Relaxed structures: Cmc21 Cs2Se3(010) on F-43m GaAs(110)

2 cells of Cs2Se3(010) on 6 of GaAs(110), with [100] along [1-10]; the film is strained by +3.8% and +0.4% in the plane and −1.1% along its normal. The learned potential PET-MAD placed the film on the substrate, for up to three pairs of terminations. DFT then relaxed up to 6 Å on each side of the interface, with the rest of the substrate held and the rest of the film rigid, and the same atoms of each slab alone.

The interface (72 As, 32 Cs, 72 Ga and 48 Se atoms), relaxed in r2SCAN+rVV10:
224
Lattice="7.9899 0 0 0 16.9491 0 0 0 60.48" pbc="T T F"
As 3.987 1.229 7.133
As 7.982 1.229 7.133
As 3.987 6.878 7.133
As 7.982 6.878 7.133
As 3.987 12.528 7.133
As 7.982 12.528 7.133
Ga 1.99 2.421 7.802
Ga 5.985 2.421 7.802
Ga 1.99 8.071 7.802
Ga 5.985 8.071 7.802
Ga 1.99 13.72 7.802
Ga 5.985 13.72 7.802
Ga 3.994 0.015 9.286
Ga 7.989 0.015 9.286
Ga 3.994 5.665 9.286
Ga 7.989 5.665 9.286
Ga 3.994 11.314 9.286
Ga 7.989 11.314 9.286
As 1.995 4.246 9.386
As 5.99 4.246 9.386
As 1.995 9.896 9.386
As 5.99 9.896 9.386
As 1.995 15.546 9.386
As 5.99 15.546 9.386
As 3.994 1.387 11.352
As 7.989 1.387 11.352
Ga 1.997 2.811 11.383
Ga 5.992 2.811 11.383
As 3.994 7.037 11.352
As 7.989 7.037 11.352
Ga 1.997 8.46 11.383
Ga 5.992 8.46 11.383
As 3.994 12.687 11.352
As 7.989 12.687 11.352
Ga 1.997 14.11 11.383
Ga 5.992 14.11 11.383
Ga 0 0 13.365
Ga 3.995 0 13.365
As 1.998 4.237 13.365
As 5.992 4.237 13.365
Ga 0 5.65 13.365
Ga 3.995 5.65 13.365
As 1.998 9.887 13.365
As 5.992 9.887 13.365
Ga 0 11.299 13.365
Ga 3.995 11.299 13.365
As 1.998 15.537 13.365
As 5.992 15.537 13.365
As 0 1.412 15.363
As 3.995 1.412 15.363
Ga 1.998 2.825 15.363
Ga 5.992 2.825 15.363
As 0 7.062 15.363
As 3.995 7.062 15.363
Ga 1.998 8.475 15.363
Ga 5.992 8.475 15.363
As 0 12.712 15.363
As 3.995 12.712 15.363
Ga 1.998 14.124 15.363
Ga 5.992 14.124 15.363
Ga 0 0 17.36
Ga 3.995 0 17.36
As 1.998 4.237 17.36
As 5.992 4.237 17.36
Ga 0 5.65 17.36
Ga 3.995 5.65 17.36
As 1.998 9.887 17.36
As 5.992 9.887 17.36
Ga 0 11.299 17.36
Ga 3.995 11.299 17.36
As 1.998 15.537 17.36
As 5.992 15.537 17.36
As 0 1.412 19.358
As 3.995 1.412 19.358
Ga 1.998 2.825 19.358
Ga 5.992 2.825 19.358
As 0 7.062 19.358
As 3.995 7.062 19.358
Ga 1.998 8.475 19.358
Ga 5.992 8.475 19.358
As 0 12.712 19.358
As 3.995 12.712 19.358
Ga 1.998 14.124 19.358
Ga 5.992 14.124 19.358
Ga 0 0 21.355
Ga 3.995 0 21.355
As 1.998 4.237 21.355
As 5.992 4.237 21.355
Ga 0 5.65 21.355
Ga 3.995 5.65 21.355
As 1.998 9.887 21.355
As 5.992 9.887 21.355
Ga 0 11.299 21.355
Ga 3.995 11.299 21.355
As 1.998 15.537 21.355
As 5.992 15.537 21.355
As 0 1.412 23.353
As 3.995 1.412 23.353
Ga 1.998 2.825 23.353
Ga 5.992 2.825 23.353
As 0 7.062 23.353
As 3.995 7.062 23.353
Ga 1.998 8.475 23.353
Ga 5.992 8.475 23.353
As 0 12.712 23.353
As 3.995 12.712 23.353
Ga 1.998 14.124 23.353
Ga 5.992 14.124 23.353
Ga 0 5.626 25.333
Ga 3.995 5.633 25.339
Ga 0 11.291 25.332
Ga 3.995 11.29 25.33
Ga 0 16.941 25.337
Ga 3.995 16.936 25.335
As 2.001 4.202 25.387
As 5.99 4.202 25.387
As 1.997 9.868 25.372
As 5.993 9.868 25.372
As 1.995 15.524 25.368
As 5.995 15.523 25.368
As 0 7.08 27.326
As 3.995 7.079 27.343
As 0 12.752 27.313
As 3.995 12.756 27.302
As -0.001 1.389 27.371
As 3.994 1.374 27.377
Ga 2 2.813 27.444
Ga 5.988 2.813 27.444
Ga 1.999 8.507 27.435
Ga 5.991 8.506 27.435
Ga 1.998 14.181 27.445
Ga 5.992 14.181 27.446
Ga 3.994 10.919 28.836
Ga -0.001 5.266 28.897
Ga 3.994 5.285 28.947
Ga -0.001 10.91 28.854
Ga 3.995 16.471 28.959
Ga 7.989 16.504 28.964
As 2.001 4.074 29.575
As 5.987 4.074 29.574
As 1.995 9.747 29.571
As 5.994 9.747 29.571
As 1.991 15.316 29.659
As 5.998 15.315 29.66
Cs 7.982 13.143 32.48
Cs 3.982 2.021 32.581
Cs 7.984 4.439 32.721
Cs 3.992 10.179 32.74
Se 2.092 7.25 33.444
Se 5.854 7.228 33.442
Se 2.081 15.979 33.414
Se 5.881 15.975 33.413
Se 3.979 14.602 33.748
Se 3.965 5.895 33.949
Se 7.974 10.234 34.78
Se 7.974 1.63 34.868
Se 1.879 11.582 35.309
Se 6.083 11.586 35.315
Se 1.877 2.997 35.388
Se 6.083 3 35.383
Cs 7.978 14.742 36.129
Cs 7.975 6.221 36.165
Cs 3.983 0.144 36.405
Cs 3.977 8.61 36.394
Cs 3.979 4.395 38.074
Cs 3.979 12.87 38.074
Cs 7.972 2.017 38.339
Cs 7.972 10.491 38.339
Se 1.852 7.297 39.121
Se 6.101 7.285 39.112
Se 1.852 15.771 39.121
Se 6.101 15.76 39.112
Se 7.973 5.917 39.652
Se 7.973 14.391 39.652
Se 3.98 1.683 40.491
Se 3.98 10.158 40.491
Se 2.106 3.054 41.026
Se 5.846 3.064 41.026
Se 2.106 11.528 41.026
Se 5.846 11.539 41.026
Cs 3.976 6.253 41.807
Cs 3.976 14.727 41.807
Cs 7.972 0.159 42.063
Cs 7.972 8.634 42.063
Cs 7.974 4.395 43.751
Cs 7.974 12.87 43.751
Cs 3.977 2.017 44.016
Cs 3.977 10.491 44.016
Se 2.106 7.285 44.789
Se 5.847 7.297 44.798
Se 2.106 15.76 44.789
Se 5.847 15.771 44.798
Se 3.978 5.917 45.329
Se 3.978 14.391 45.329
Se 7.975 1.683 46.168
Se 7.975 10.158 46.168
Se 1.851 3.064 46.703
Se 6.101 3.054 46.704
Se 1.851 11.539 46.703
Se 6.101 11.528 46.704
Cs 7.971 6.253 47.484
Cs 7.971 14.727 47.484
Cs 3.977 0.159 47.74
Cs 3.977 8.634 47.74
Cs 3.98 4.371 49.415
Cs 3.98 12.846 49.415
Cs 7.979 2.018 49.653
Cs 7.979 10.493 49.653
Se 1.873 7.289 50.561
Se 6.065 7.288 50.556
Se 1.873 15.763 50.561
Se 6.065 15.763 50.556
Se 7.963 5.929 51.059
Se 7.963 14.403 51.059
Se 3.974 1.708 51.901
Se 3.974 10.183 51.901
Se 5.86 3.095 52.337
Se 5.86 11.569 52.337
Se 2.086 3.089 52.353
Se 2.086 11.563 52.353
Cs 3.976 5.974 53.197
Cs 3.976 14.448 53.197
Cs 7.966 0.396 53.262
Cs 7.966 8.871 53.262

The strained slab of Cmc21 Cs2Se3(010) alone (32 Cs and 48 Se atoms), relaxed in r2SCAN+rVV10:
80
Lattice="7.9899 0 0 0 16.9491 0 0 0 34.56" pbc="T T F"
Cs 3.979 1.753 7.043
Cs 7.968 4.596 6.975
Cs 3.978 10.231 7.043
Cs 7.967 13.068 6.976
Se 2.087 7.335 7.827
Se 5.866 7.335 7.837
Se 2.088 15.806 7.826
Se 5.867 15.808 7.839
Se 3.975 5.957 8.292
Se 3.977 14.43 8.293
Se 7.969 1.679 9.165
Se 7.969 10.152 9.166
Se 1.873 3.048 9.665
Se 6.078 3.05 9.669
Se 1.873 11.521 9.666
Se 6.078 11.524 9.67
Cs 7.98 6.243 10.529
Cs 7.982 14.716 10.53
Cs 3.977 0.124 10.77
Cs 3.978 8.598 10.771
Cs 3.979 4.396 12.442
Cs 3.979 12.871 12.442
Cs 7.973 2.018 12.707
Cs 7.973 10.492 12.707
Se 1.853 7.298 13.489
Se 6.102 7.287 13.48
Se 1.853 15.773 13.489
Se 6.102 15.761 13.48
Se 7.974 5.918 14.02
Se 7.974 14.393 14.02
Se 3.981 1.685 14.859
Se 3.981 10.159 14.859
Se 2.107 3.055 15.395
Se 5.847 3.065 15.394
Se 2.107 11.53 15.395
Se 5.847 11.54 15.394
Cs 3.977 6.254 16.175
Cs 3.977 14.729 16.175
Cs 7.973 0.161 16.431
Cs 7.973 8.635 16.431
Cs 7.974 4.396 18.12
Cs 7.974 12.871 18.12
Cs 3.978 2.018 18.384
Cs 3.978 10.492 18.384
Se 2.107 7.287 19.157
Se 5.848 7.298 19.167
Se 2.107 15.761 19.157
Se 5.848 15.773 19.167
Se 3.979 5.918 19.697
Se 3.979 14.393 19.697
Se 7.976 1.685 20.537
Se 7.976 10.159 20.537
Se 1.852 3.065 21.072
Se 6.102 3.055 21.072
Se 1.852 11.54 21.072
Se 6.102 11.53 21.072
Cs 7.972 6.254 21.852
Cs 7.972 14.729 21.852
Cs 3.978 0.161 22.108
Cs 3.978 8.635 22.108
Cs 3.98 4.373 23.784
Cs 3.98 12.847 23.784
Cs 7.98 2.02 24.021
Cs 7.98 10.494 24.021
Se 1.874 7.29 24.929
Se 6.066 7.29 24.924
Se 1.874 15.764 24.929
Se 6.066 15.764 24.924
Se 7.964 5.93 25.428
Se 7.964 14.405 25.428
Se 3.975 1.71 26.269
Se 3.975 10.184 26.269
Se 2.087 3.09 26.721
Se 5.861 3.096 26.705
Se 2.087 11.565 26.721
Se 5.861 11.57 26.705
Cs 7.967 0.398 27.63
Cs 3.977 5.975 27.566
Cs 7.967 8.872 27.63
Cs 3.977 14.45 27.566
